Relaxed structures: P63/mmc WSe2(0001) on P-4m2 AlGaAs2(112) [zincblende (110)]

10 cells of WSe2(0001) on 2 of AlGaAs2(112), with [1-100] along [1-10]; the film is strained by −1.1% and −2.9% in the plane and +1.4% along its normal. The learned potential PET-MAD placed the film on the substrate, for up to three pairs of terminations. DFT then relaxed up to 6 Å on each side of the interface, with the rest of the substrate held and the rest of the film rigid, and the same atoms of each slab alone.

The strained slab of P63/mmc WSe2(0001) alone (80 Se and 40 W atoms), relaxed in r2SCAN+rVV10:
120
Lattice="5.6511 0 0 0 16.0131 0 0 0 38.4" pbc="T T F"
Se 2.652 0.441 7.485
Se 5.477 2.042 7.485
Se 2.652 3.643 7.485
Se 5.477 5.245 7.485
Se 2.652 6.846 7.485
Se 5.477 8.447 7.485
Se 2.652 10.049 7.484
Se 5.477 11.65 7.485
Se 2.652 13.251 7.485
Se 5.477 14.853 7.485
W 4.529 0.441 9.174
W 1.703 2.042 9.173
W 4.529 3.643 9.174
W 1.703 5.245 9.173
W 4.529 6.846 9.174
W 1.703 8.447 9.173
W 4.529 10.049 9.173
W 1.703 11.65 9.173
W 4.529 13.251 9.174
W 1.703 14.852 9.173
Se 2.652 0.441 10.861
Se 5.477 2.042 10.861
Se 2.652 3.643 10.861
Se 5.477 5.245 10.861
Se 2.652 6.846 10.861
Se 5.477 8.447 10.861
Se 2.652 10.049 10.861
Se 5.477 11.65 10.861
Se 2.652 13.251 10.861
Se 5.477 14.853 10.861
Se 0.776 0.439 14.148
Se 3.601 2.04 14.148
Se 0.776 3.642 14.148
Se 3.601 5.243 14.148
Se 0.776 6.844 14.148
Se 3.601 8.445 14.148
Se 0.776 10.047 14.148
Se 3.601 11.648 14.148
Se 0.776 13.249 14.148
Se 3.601 14.851 14.148
W 4.548 0.44 15.838
W 1.723 2.041 15.838
W 4.548 3.642 15.838
W 1.723 5.243 15.838
W 4.548 6.845 15.838
W 1.723 8.446 15.838
W 4.548 10.047 15.838
W 1.723 11.649 15.838
W 4.548 13.25 15.838
W 1.723 14.851 15.838
Se 0.775 0.44 17.528
Se 3.601 2.041 17.528
Se 0.775 3.642 17.528
Se 3.601 5.244 17.528
Se 0.775 6.845 17.528
Se 3.601 8.446 17.528
Se 0.775 10.048 17.528
Se 3.601 11.649 17.528
Se 0.775 13.25 17.528
Se 3.601 14.852 17.528
Se 4.547 0.441 20.782
Se 1.722 2.042 20.782
Se 4.547 3.644 20.782
Se 1.722 5.245 20.782
Se 4.547 6.846 20.782
Se 1.722 8.447 20.782
Se 4.547 10.049 20.782
Se 1.722 11.65 20.782
Se 4.547 13.252 20.782
Se 1.722 14.853 20.782
W 0.774 0.441 22.472
W 3.599 2.042 22.472
W 0.774 3.643 22.472
W 3.599 5.245 22.472
W 0.774 6.846 22.472
W 3.599 8.447 22.472
W 0.774 10.048 22.472
W 3.599 11.65 22.472
W 0.774 13.251 22.472
W 3.599 14.852 22.472
Se 4.548 0.441 24.162
Se 1.722 2.042 24.162
Se 4.548 3.643 24.162
Se 1.722 5.245 24.162
Se 4.548 6.846 24.162
Se 1.722 8.447 24.162
Se 4.548 10.049 24.162
Se 1.722 11.65 24.162
Se 4.548 13.251 24.162
Se 1.722 14.852 24.162
Se 0.79 0.431 27.482
Se 3.615 2.032 27.482
Se 0.79 3.633 27.482
Se 3.615 5.235 27.482
Se 0.79 6.836 27.482
Se 3.615 8.437 27.482
Se 0.79 10.039 27.482
Se 3.615 11.64 27.482
Se 0.79 13.241 27.482
Se 3.615 14.843 27.482
W 4.564 0.432 29.168
W 1.738 2.033 29.168
W 4.564 3.635 29.168
W 1.738 5.236 29.168
W 4.564 6.837 29.168
W 1.738 8.439 29.168
W 4.564 10.04 29.168
W 1.738 11.641 29.168
W 4.564 13.243 29.168
W 1.738 14.844 29.168
Se 0.793 0.432 30.858
Se 3.619 2.034 30.858
Se 0.793 3.635 30.858
Se 3.619 5.236 30.858
Se 0.793 6.837 30.858
Se 3.619 8.439 30.858
Se 0.793 10.04 30.858
Se 3.619 11.641 30.858
Se 0.793 13.243 30.858
Se 3.619 14.844 30.858
